Relaxed structures from a DFT study of interstitial H near the interface of amorphous HfO2 on amorphous In3GaZn2O8

They can include metastable forms and reference structures, such as a clean host or a free molecule. Learned potentials proposed many of the starting structures, and made any amorphous part.

A periodic cell (Ga10HHf40In30O160Zn20, charge -1), relaxed in r2SCAN:
261
Lattice="11 0 0 0 11 0 0 0 26.6804" pbc="T T T"
O 7.915 0.937 0.017
In 1.726 9.226 0.269
O 4.348 5.707 0.35
O 5.034 0.009 0.546
Ga 0.853 4.085 0.725
O 3.477 8.252 0.76
In 9.624 1.861 0.939
O 10.509 5.391 0.94
Zn 5.044 1.889 1.061
O 0.387 7.783 1.132
Zn 6.898 7.392 1.429
O 6.995 5.303 1.453
O 7.399 9.628 1.492
O 8.846 7.338 1.624
In 9.609 9.39 1.792
O 0.583 2.615 1.913
O 0.695 10.208 1.909
In 1.877 0.947 1.967
O 1.936 5.046 1.987
In 4.856 9.502 1.98
In 3.648 6.499 2.113
Zn 7.208 0.436 2.195
O 3.558 2.162 2.414
Zn 5.895 4.122 2.447
In 8.873 5.256 2.354
Ga 0.714 6.444 2.403
O 9.226 0.412 2.472
O 6.401 2.28 2.505
O 9.13 3.192 2.775
O 5.378 7.602 2.779
O 3.119 10.413 2.954
Zn 3.007 3.797 3.292
O 2.096 7.326 3.305
O 4.583 5.015 3.487
O 5.788 10.727 3.534
O 10.503 5.908 3.683
In 1.527 9.241 3.703
Zn 4.241 0.87 3.823
O 10.253 9.091 3.897
Zn 7.72 2.417 3.959
In 10.982 3.391 3.982
O 0.675 1.288 4.269
O 7.882 5.624 4.255
In 9.936 0.133 4.504
In 5.761 6.575 4.67
In 9.227 7.377 4.665
O 1.847 3.936 4.801
O 7.271 8.095 4.903
O 8.002 0.695 4.956
In 6.63 9.954 5.31
O 3.489 1.352 5.483
O 7.037 3.095 5.679
O 9.785 3.657 5.651
O 3.829 6.915 5.687
O 1.836 9.298 5.763
Ga 8.079 4.645 5.861
In 1.527 1.174 6.226
In 2.598 5.268 6.214
O 4.733 9.715 6.33
O 6.299 5.505 6.374
O 10.647 0.046 6.52
Ga 3.343 8.474 6.529
O 9.889 7.932 6.555
Ga 4.246 0.42 6.896
Zn 5.483 3.594 6.872
In 7.619 1.433 6.963
Zn 0.301 9.178 6.974
O 7.443 10.358 7.207
O 5.553 1.578 7.419
O 3.807 4.235 7.506
O 8.801 5.311 7.46
O 1.004 5.536 7.474
In 10.566 3.983 7.671
O 2.719 0.31 7.894
O 0.842 2.263 7.927
Ga 9.129 7.053 7.94
O 9.066 2.328 8.094
Zn 6.35 6.062 8.18
O 2.833 8.097 8.269
In 10.306 0.581 8.566
O 6.32 4.079 8.812
O 7.522 7.558 8.752
O 0.487 9.761 8.862
Zn 1.457 6.728 8.974
In 7.013 9.68 9.095
O 10.396 7.02 9.286
Zn 5.404 1.315 9.427
Zn 2.12 1.943 9.359
In 2.63 9.806 9.515
In 4.295 4.464 9.559
O 4.96 10.384 9.591
O 7.274 1.2 9.714
O 9.043 10.028 9.734
In 8.005 3.357 9.763
O 10.038 4.24 9.805
O 5.26 6.43 9.827
O 3.973 2.445 9.892
O 2.632 5.646 10.239
Ga 10.5 8.797 10.259
O 10.42 1.202 10.525
O 2.298 0.459 10.742
O 1.308 8.006 10.712
Ga 9.794 5.907 10.786
In 7 7.064 11.005
In 3.744 7.193 11.11
O 1.643 2.967 11.195
O 7.998 5.259 11.173
O 6.639 9.097 11.165
In 8.519 0.559 11.26
O 9.155 7.661 11.34
In 10.595 3.034 11.6
O 3.525 9.158 11.571
Ga 5.137 10.127 11.568
O 8.482 2.691 11.779
Zn 0.754 0.389 11.861
In 3.551 1.925 11.939
O 4.047 4.081 12.097
In 2.017 4.793 12.123
O 10.795 9.695 12.083
O 5.424 0.895 12.228
O 10.856 5.241 12.191
O 5.387 6.772 12.539
In 1.331 8.343 12.788
Zn 8.06 4.219 12.919
In 9.125 8.791 13.115
O 8.074 10.7 13.063
O 10.812 1.521 13.162
O 2.588 6.598 13.184
Ga 4.971 5.115 13.27
O 2.606 1.008 13.582
O 5.192 9.844 13.635
O 6.4 4.131 13.803
O 10.7 7.505 13.886
O 1.218 3.935 13.976
Zn 5.862 8.047 13.995
O 7.715 7.696 14.085
Hf 6.348 0.416 14.223
Zn 3.379 10.364 14.331
O 9.192 4.593 14.44
Hf 10.962 5.593 14.407
Zn 9.757 0.731 14.676
Hf 1.173 2.034 14.718
O 2.232 8.776 14.668
O 4.304 5.305 15.005
O 5.213 1.948 15.08
O 8.06 0.463 15.422
Hf 3.127 7.001 15.361
O 0.46 10.949 15.364
Zn 8.276 6.72 15.597
O 10.424 2.434 15.677
O 4.893 7.977 15.678
Hf 5.833 3.92 15.778
O 1.462 5.953 15.849
O 5.791 10.721 16.11
O 2.439 2.415 16.262
O 9.981 5.95 16.29
O 3.08 10.748 16.268
O 7.494 2.835 16.401
O 6.929 5.478 16.422
Hf 9.273 3.877 16.486
Hf 1.342 9.74 16.66
Hf 4.322 1.219 16.81
O 7.648 7.959 17.063
Hf 5.818 8.95 17.206
Hf 7.832 0.958 17.346
O 4.663 3.43 17.334
O 2.517 7.884 17.277
O 10.795 8.312 17.375
O 0.142 4.119 17.641
Hf 0.63 6.426 17.714
O 9.511 10.705 17.672
Hf 2.043 3.365 17.958
O 5.934 1.263 18.213
O 9.293 2.106 18.245
O 8.597 4.649 18.271
Hf 7.054 6.038 18.393
O 5.303 7.391 18.426
Hf 9.051 8.824 18.354
O 4.507 9.92 18.523
O 7.248 10.057 18.498
O 1.324 10.677 18.458
O 2.196 5.295 18.631
O 3.405 1.907 18.68
Hf 10.529 0.573 19.24
O 0.95 2.138 19.152
Hf 3.561 8.177 19.31
Hf 5.304 2.918 19.39
O 5.957 4.797 19.382
Hf 10.015 3.695 19.506
O 10.666 5.845 19.547
O 8.353 7.197 19.502
O 1.457 7.704 19.706
O 10.039 9.517 20
Hf 2.552 0.646 20.061
Hf 5.981 10.719 20.057
O 6.986 2.282 20.282
O 4.555 1.011 20.706
O 9.883 1.917 20.724
H 3.077 4.497 20.748
Hf 1.588 5.751 20.669
O 2.755 9.672 20.693
O 8.68 4.474 20.845
O 3.663 6.841 20.783
O 0.715 0.178 21.008
O 5.197 9.117 20.951
O 0.479 3.999 21.071
Hf 9.288 6.346 21.203
Hf 0.731 9.05 21.193
O 4.983 3.473 21.368
O 7.431 10.723 21.381
O 2.386 1.974 21.66
Hf 7.224 3.424 21.882
O 0.101 7.007 21.905
Hf 0.4 2.143 22.049
Hf 4.351 5.372 22.083
O 8.007 7.663 22.07
O 6.415 5.286 22.38
O 2.287 5.743 22.594
Hf 3.952 9.035 22.557
Hf 4.185 2.034 22.694
Hf 8.228 9.553 22.67
O 1.967 8.595 22.827
O 10.234 9.424 22.804
O 4.215 10.952 23.122
O 8.899 5.531 23.157
O 6.173 2.256 23.313
O 8.73 2.735 23.256
O 4.857 7.346 23.339
O 3.954 4.017 23.58
O 0.648 0.666 23.724
O 0.39 3.218 23.797
Hf 7.207 6.622 23.79
Hf 1.336 6.908 23.861
O 7.298 8.679 24.275
O 8.636 10.964 24.269
Hf 9.685 4.202 24.497
O 3.229 1.781 24.579
Hf 7.525 1.72 24.717
Hf 10.524 10.266 24.69
O 10.915 5.91 24.931
O 3.711 9.156 24.89
O 6.134 0.167 24.965
O 5.74 5.729 25.013
O 2.775 6.309 25.108
Hf 4.124 0.06 25.28
Hf 1.181 1.901 25.27
O 0.583 8.524 25.252
O 8.114 3.475 25.607
Hf 3.903 4.301 25.564
O 8.339 6.279 25.559
Hf 4.478 7.346 25.593
Hf 7.288 9.869 26.083
O 10.837 0.597 26.198
O 10.637 3.149 26.191
O 9.296 9.152 26.233
O 5.332 3.115 26.308
O 2.208 3.5 26.281
Zn 6.816 4.717 26.31
Hf 10 7.091 26.362
O 2.372 0.288 26.523
O 6.04 8.272 26.552

A periodic cell (Ga10HHf40In30O160Zn20, charge -1), relaxed in r2SCAN:
261
Lattice="11 0 0 0 11 0 0 0 26.6804" pbc="T T T"
O 4.36 5.792 0.327
In 1.732 9.269 0.268
O 5.061 0.066 0.558
O 3.486 8.293 0.737
Ga 0.825 4.108 0.753
In 9.614 1.875 0.945
O 10.514 5.423 0.953
Zn 5.05 1.929 1.112
O 0.427 7.795 1.143
O 7.005 5.337 1.425
Zn 6.911 7.424 1.425
O 7.411 9.677 1.49
O 8.86 7.37 1.611
In 9.609 9.417 1.797
O 0.58 2.638 1.929
O 0.69 10.229 1.905
In 1.869 0.972 1.989
O 1.952 5.076 1.982
In 4.862 9.533 1.968
In 3.655 6.538 2.112
Zn 7.21 0.454 2.253
In 8.876 5.283 2.345
O 3.555 2.179 2.44
Zn 5.932 4.151 2.446
Ga 0.73 6.463 2.427
O 9.228 0.436 2.48
O 6.425 2.305 2.518
O 9.133 3.218 2.762
O 5.385 7.634 2.766
O 3.116 10.427 2.941
Zn 3.018 3.83 3.292
O 2.113 7.354 3.313
O 4.598 5.04 3.457
O 5.775 10.741 3.54
O 10.501 5.929 3.687
In 1.519 9.264 3.698
Zn 4.224 0.873 3.845
O 10.249 9.1 3.892
Zn 7.748 2.445 3.973
In 10.984 3.388 3.99
O 7.871 5.62 4.241
O 0.68 1.277 4.266
In 9.928 0.138 4.512
In 5.754 6.584 4.664
In 9.221 7.384 4.661
O 1.843 3.963 4.782
O 7.989 0.696 4.943
O 7.266 8.099 4.874
In 6.619 9.95 5.308
O 3.476 1.342 5.503
O 9.761 3.632 5.635
O 7.02 3.091 5.68
O 3.818 6.908 5.668
O 1.827 9.314 5.753
Ga 8.058 4.645 5.855
In 1.517 1.13 6.235
In 2.588 5.266 6.224
O 4.722 9.703 6.316
O 6.29 5.507 6.363
O 10.631 0.025 6.513
O 9.876 7.922 6.549
Ga 3.329 8.466 6.51
Ga 4.235 0.398 6.912
Zn 5.469 3.575 6.867
In 7.599 1.419 6.958
Zn 0.295 9.156 6.97
O 7.438 10.342 7.194
O 5.542 1.56 7.418
O 8.795 5.293 7.444
O 3.801 4.225 7.498
O 0.977 5.512 7.461
In 10.547 3.953 7.667
O 2.705 0.273 7.899
O 0.826 2.235 7.916
Ga 9.105 7.036 7.925
O 9.053 2.303 8.078
Zn 6.321 6.037 8.179
O 2.802 8.07 8.233
In 10.28 0.555 8.561
O 7.496 7.533 8.729
O 6.309 4.051 8.796
O 0.464 9.74 8.847
Zn 1.438 6.696 8.963
In 6.994 9.645 9.078
O 10.368 6.99 9.271
Zn 5.398 1.282 9.434
Zn 2.093 1.904 9.359
In 2.611 9.757 9.513
In 4.287 4.422 9.559
O 4.96 10.352 9.567
O 7.268 1.172 9.706
O 9.018 9.998 9.711
In 7.987 3.317 9.759
O 10.007 4.198 9.793
O 5.242 6.395 9.83
O 3.955 2.403 9.88
O 2.616 5.602 10.206
Ga 10.467 8.766 10.23
O 10.394 1.171 10.518
O 2.277 0.413 10.739
O 1.296 7.983 10.663
Ga 9.751 5.864 10.756
In 6.968 7.028 11.012
In 3.72 7.138 11.124
O 1.614 2.915 11.16
O 7.958 5.211 11.164
O 6.639 9.07 11.158
In 8.502 0.515 11.26
O 9.113 7.613 11.317
O 3.524 9.117 11.524
In 10.571 2.987 11.624
Ga 5.13 10.084 11.556
Zn 0.728 0.34 11.847
O 8.455 2.646 11.775
In 3.53 1.878 11.929
O 10.749 9.648 12.036
O 4.044 4.037 12.075
In 2.002 4.731 12.079
O 10.835 5.205 12.139
O 5.412 0.857 12.211
O 5.367 6.739 12.549
In 1.281 8.286 12.733
Zn 7.99 4.157 12.908
O 2.569 6.538 13.098
In 9.087 8.744 13.093
O 8.063 10.664 13.073
O 10.781 1.446 13.155
Ga 4.931 5.08 13.275
O 2.595 0.969 13.576
O 5.174 9.805 13.62
O 10.659 7.452 13.832
O 1.161 3.846 13.895
O 6.366 4.128 13.85
Zn 5.819 8.009 14.024
O 7.678 7.67 14.089
Hf 6.325 0.387 14.215
Hf 10.913 5.521 14.314
Zn 3.341 10.309 14.291
O 9.181 4.476 14.392
O 2.225 8.73 14.54
Zn 9.738 0.66 14.678
Hf 1.153 1.977 14.725
O 4.252 5.273 14.998
O 5.218 1.93 15.07
Hf 3.058 6.987 15.308
O 8.022 0.49 15.424
O 0.432 10.879 15.367
Zn 8.228 6.715 15.614
O 10.406 2.369 15.682
O 1.421 5.848 15.712
O 4.839 7.937 15.71
Hf 5.76 3.907 15.811
O 5.769 10.669 16.097
O 2.427 2.363 16.229
O 9.943 5.915 16.194
O 3.053 10.626 16.251
O 7.454 2.863 16.431
Hf 9.277 3.832 16.448
O 6.853 5.491 16.426
Hf 1.293 9.695 16.719
Hf 4.258 1.127 16.752
O 2.298 7.814 17.098
O 7.628 7.972 17.076
Hf 5.787 8.92 17.215
Hf 7.791 0.979 17.346
O 4.499 3.444 17.35
O 10.705 8.278 17.41
Hf 0.59 6.377 17.547
O 0.167 4.116 17.61
O 9.466 10.715 17.699
Hf 2.161 3.36 17.987
O 5.88 1.293 18.199
O 9.263 2.134 18.235
O 8.663 4.703 18.218
Hf 7.065 5.995 18.392
Hf 9.008 8.832 18.398
O 3.334 1.595 18.5
O 5.325 7.368 18.487
O 7.208 10.093 18.532
O 1.244 10.635 18.509
O 2.115 5.374 18.583
O 4.524 9.883 18.558
Hf 10.495 0.601 19.238
O 0.944 2.157 19.154
O 6.079 4.638 19.328
Hf 5.086 2.93 19.381
Hf 10.062 3.73 19.447
O 10.691 5.945 19.513
O 8.313 7.196 19.522
H 3.21 3.626 19.65
Hf 3.776 8.204 19.584
O 1.662 7.809 19.857
O 10.015 9.509 20.049
Hf 5.959 10.874 20.032
Hf 2.479 0.725 20.093
O 6.789 2.106 20.377
Hf 1.582 5.828 20.576
O 4.447 1.11 20.71
O 9.836 1.982 20.694
O 3.762 6.467 20.663
O 8.671 4.487 20.794
O 2.748 9.819 20.848
O 0.631 0.24 21.039
O 0.481 4.054 21.032
O 5.097 9.098 20.975
Hf 9.318 6.351 21.161
Hf 0.74 9.118 21.224
O 4.884 3.648 21.391
O 7.326 10.658 21.416
O 2.319 2.046 21.727
Hf 7.202 3.415 21.794
O 0.147 7.025 21.869
Hf 0.329 2.208 22.056
O 8.062 7.673 22.081
Hf 4.477 5.551 22.324
O 6.513 5.328 22.418
O 2.293 5.664 22.501
Hf 4.141 2.177 22.704
Hf 3.905 9.225 22.666
Hf 8.262 9.559 22.665
O 10.273 9.425 22.831
O 1.987 8.594 22.877
O 9.02 5.575 23.132
O 4.221 0.11 23.165
O 8.748 2.771 23.2
O 6.167 2.327 23.295
O 4.798 7.44 23.308
O 0.641 0.702 23.74
O 3.989 4.087 23.663
O 0.384 3.264 23.814
Hf 7.353 6.642 23.815
Hf 1.354 6.86 23.795
O 8.665 10.986 24.246
O 7.351 8.693 24.283
Hf 9.686 4.246 24.511
O 3.223 1.884 24.629
Hf 7.55 1.748 24.653
Hf 10.543 10.28 24.703
O 3.76 9.263 24.898
O 6.158 0.207 24.953
O 5.787 5.841 24.98
O 10.982 5.913 24.959
O 2.829 6.33 25.035
Hf 4.151 0.178 25.319
Hf 1.165 1.935 25.279
O 0.598 8.52 25.259
O 8.072 3.508 25.546
O 8.433 6.245 25.548
Hf 3.848 4.35 25.628
Hf 4.506 7.414 25.587
Hf 7.317 9.926 26.085
O 10.853 0.611 26.216
O 10.606 3.17 26.206
O 9.317 9.179 26.238
O 2.167 3.543 26.306
Zn 6.779 4.729 26.29
O 5.295 3.202 26.39
Hf 10.071 7.126 26.368
O 2.385 0.333 26.542
O 6.059 8.328 26.553
O 7.941 0.974 26.652

A periodic cell (Ga10HHf40In30O160Zn20, charge -1), relaxed in r2SCAN:
261
Lattice="11 0 0 0 11 0 0 0 26.6804" pbc="T T T"
In 1.744 9.201 0.278
O 4.369 5.71 0.372
O 5.095 10.982 0.533
Ga 0.875 4.047 0.728
O 3.492 8.222 0.757
In 9.679 1.804 0.94
O 10.534 5.353 0.931
Zn 5.094 1.843 1.088
O 0.409 7.762 1.174
O 7.035 5.267 1.428
Zn 6.929 7.346 1.411
O 7.432 9.634 1.495
O 8.871 7.313 1.631
In 9.632 9.362 1.809
In 1.914 0.926 1.938
O 0.601 2.581 1.904
O 0.723 10.194 1.913
O 1.958 5.017 1.992
In 4.904 9.473 1.966
In 3.668 6.481 2.14
Zn 7.247 0.413 2.262
O 3.585 2.136 2.415
Zn 5.913 4.102 2.421
In 8.901 5.237 2.359
Ga 0.745 6.415 2.425
O 9.257 0.388 2.482
O 6.439 2.26 2.518
O 9.164 3.177 2.777
O 5.413 7.575 2.771
O 3.153 10.381 2.929
Zn 3.04 3.764 3.309
O 2.122 7.302 3.33
O 4.612 4.991 3.485
O 5.806 10.698 3.542
O 10.524 5.887 3.692
In 1.553 9.228 3.7
Zn 4.251 0.83 3.829
O 10.278 9.081 3.904
Zn 7.752 2.433 3.972
In 0.001 3.383 3.991
O 0.69 1.292 4.275
O 7.898 5.623 4.25
In 9.958 0.126 4.516
In 5.785 6.572 4.669
In 9.248 7.369 4.671
O 1.867 3.933 4.804
O 7.293 8.093 4.906
O 8.018 0.696 4.951
In 6.65 9.948 5.326
O 3.504 1.356 5.473
O 7.048 3.107 5.681
O 9.796 3.671 5.654
O 3.852 6.928 5.685
O 1.85 9.302 5.757
Ga 8.089 4.657 5.868
In 1.541 1.201 6.229
In 2.608 5.287 6.207
O 4.747 9.73 6.333
O 6.313 5.517 6.38
O 10.661 0.069 6.525
Ga 3.36 8.487 6.528
O 9.897 7.962 6.553
Ga 4.257 0.435 6.897
Zn 5.49 3.613 6.881
In 7.625 1.446 6.96
Zn 0.317 9.201 6.973
O 7.457 10.376 7.211
O 5.56 1.598 7.42
O 3.81 4.258 7.505
O 8.813 5.348 7.453
O 1.008 5.57 7.454
In 10.574 4.015 7.671
O 2.725 0.332 7.885
O 0.849 2.296 7.923
Ga 9.126 7.094 7.938
O 9.066 2.356 8.086
Zn 6.348 6.097 8.183
O 2.841 8.126 8.266
In 10.312 0.616 8.569
O 7.518 7.599 8.749
O 6.314 4.111 8.811
O 0.488 9.797 8.853
Zn 1.456 6.763 8.956
In 7.017 9.73 9.109
O 10.404 7.062 9.277
Zn 5.4 1.353 9.432
Zn 2.112 1.986 9.366
In 2.63 9.839 9.514
In 4.289 4.502 9.563
O 4.961 10.416 9.594
O 7.27 1.215 9.706
In 8.006 3.389 9.742
O 9.046 10.074 9.734
O 10.031 4.279 9.794
O 5.252 6.473 9.823
O 3.968 2.482 9.892
O 2.619 5.683 10.222
Ga 10.501 8.841 10.249
O 10.421 1.253 10.522
O 2.299 0.497 10.727
O 1.336 8.068 10.693
Ga 9.778 5.952 10.766
In 6.989 7.118 11.008
O 7.98 5.307 11.145
In 3.725 7.24 11.096
O 1.626 3.002 11.198
O 6.651 9.159 11.194
In 8.524 0.608 11.265
O 9.147 7.709 11.32
In 10.578 3.081 11.612
O 3.542 9.204 11.594
Ga 5.139 10.187 11.576
O 8.467 2.737 11.754
Zn 0.763 0.443 11.863
In 3.542 1.966 11.945
O 4.021 4.129 12.077
In 1.996 4.84 12.111
O 10.789 9.749 12.053
O 5.413 0.943 12.241
O 10.846 5.296 12.161
O 5.375 6.815 12.53
In 1.337 8.413 12.768
Zn 7.991 4.259 12.876
O 2.595 6.658 13.146
In 9.116 8.856 13.091
O 8.086 10.792 13.095
O 10.766 1.536 13.163
Ga 4.94 5.163 13.254
O 2.525 1.024 13.54
O 5.193 9.921 13.689
O 6.333 4.112 13.76
O 10.696 7.576 13.831
O 1.171 3.981 13.953
O 7.687 7.762 14.03
Zn 5.835 8.105 13.972
Hf 6.357 0.453 14.287
Zn 3.354 10.446 14.341
O 9.158 4.624 14.355
Hf 10.914 5.664 14.369
O 2.222 8.847 14.647
Zn 9.718 0.766 14.704
Hf 1.118 2.086 14.701
O 4.262 5.34 14.987
O 5.139 1.941 15.084
Hf 3.108 7.067 15.317
O 0.425 0.017 15.469
O 8.077 0.355 15.521
O 10.365 2.507 15.64
Zn 8.214 6.822 15.57
Hf 5.758 3.907 15.733
O 4.88 8.025 15.66
O 1.444 6.033 15.774
O 2.509 2.459 16.133
O 9.909 6.084 16.173
O 5.783 10.797 16.201
O 7.419 2.809 16.288
O 6.899 5.464 16.311
O 3.078 10.777 16.297
Hf 9.161 3.945 16.376
Hf 1.347 9.79 16.719
Hf 4.295 1.254 16.873
O 7.597 7.997 17.064
O 2.461 7.915 17.249
Hf 5.765 8.978 17.222
Hf 7.765 0.961 17.413
O 4.627 3.428 17.357
O 10.736 8.383 17.424
O 0.129 4.421 17.455
Hf 0.636 6.509 17.643
Hf 2.044 3.456 17.781
O 9.436 10.711 18.009
O 9.1 2.231 18.184
O 8.566 4.742 18.168
O 5.902 1.3 18.334
Hf 6.931 6.011 18.308
O 0.574 2.34 18.373
O 5.215 7.385 18.373
Hf 8.985 8.767 18.453
O 7.161 10.014 18.548
O 1.357 10.71 18.53
O 2.216 5.304 18.649
O 4.439 9.921 18.588
O 3.235 1.95 18.733
Hf 10.645 0.825 19.163
Hf 10.063 3.822 19.313
O 5.881 4.831 19.385
Hf 3.569 8.136 19.393
Hf 5.199 2.991 19.48
O 10.679 5.939 19.482
O 8.106 7.132 19.464
O 1.509 7.709 19.728
Hf 5.923 10.649 20.098
Hf 2.58 0.572 20.174
H 1.185 1.781 20.169
O 9.881 8.663 20.292
O 6.849 2.519 20.499
O 9.896 2.062 20.609
Hf 1.56 5.746 20.63
O 4.589 1.044 20.736
O 8.812 4.6 20.741
O 3.643 6.575 20.69
O 0.681 3.916 20.837
O 2.733 9.618 20.835
O 5.126 9.002 20.948
O 0.417 10.944 21.007
Hf 9.299 6.53 21.051
O 4.22 3.633 21.177
Hf 0.683 8.949 21.273
O 7.422 10.643 21.378
O 2.398 1.624 21.932
O 0.162 6.834 21.945
Hf 0.42 2.043 21.979
Hf 7.597 3.522 21.973
O 7.939 7.579 22.123
Hf 4.416 5.439 22.219
O 6.421 5.149 22.403
O 2.305 5.557 22.544
Hf 3.931 9.062 22.63
Hf 4.242 2.104 22.698
Hf 8.242 9.475 22.682
O 1.982 8.479 22.894
O 10.231 9.245 22.919
O 8.851 5.338 23.14
O 4.308 10.949 23.141
O 6.279 2.333 23.245
O 8.969 2.558 23.241
O 4.836 7.306 23.311
O 0.611 0.601 23.727
O 0.527 3.197 23.731
O 4.101 4.001 23.66
Hf 7.267 6.548 23.826
Hf 1.374 6.77 23.833
O 7.291 8.637 24.295
O 8.658 10.883 24.264
Hf 9.812 4.125 24.472
O 3.296 1.777 24.6
Hf 7.592 1.675 24.659
Hf 10.54 10.193 24.73
O 10.945 5.844 24.935
O 3.758 9.139 24.889
O 6.183 0.183 24.956
O 5.779 5.74 25.042
O 2.839 6.229 25.076
Hf 1.225 1.851 25.225
Hf 4.178 0.056 25.278
O 0.603 8.431 25.289
O 8.131 3.477 25.469
Hf 3.921 4.277 25.624
O 8.385 6.325 25.557
Hf 4.506 7.329 25.622
Hf 7.318 9.865 26.09
O 10.9 0.549 26.217
O 10.672 3.092 26.157
O 2.225 3.454 26.293
Zn 6.858 4.649 26.297
O 9.321 9.133 26.262
O 5.366 3.138 26.399
Hf 10.054 7.067 26.372
O 2.422 0.249 26.51
O 6.05 8.275 26.583
O 7.978 0.943 26.654
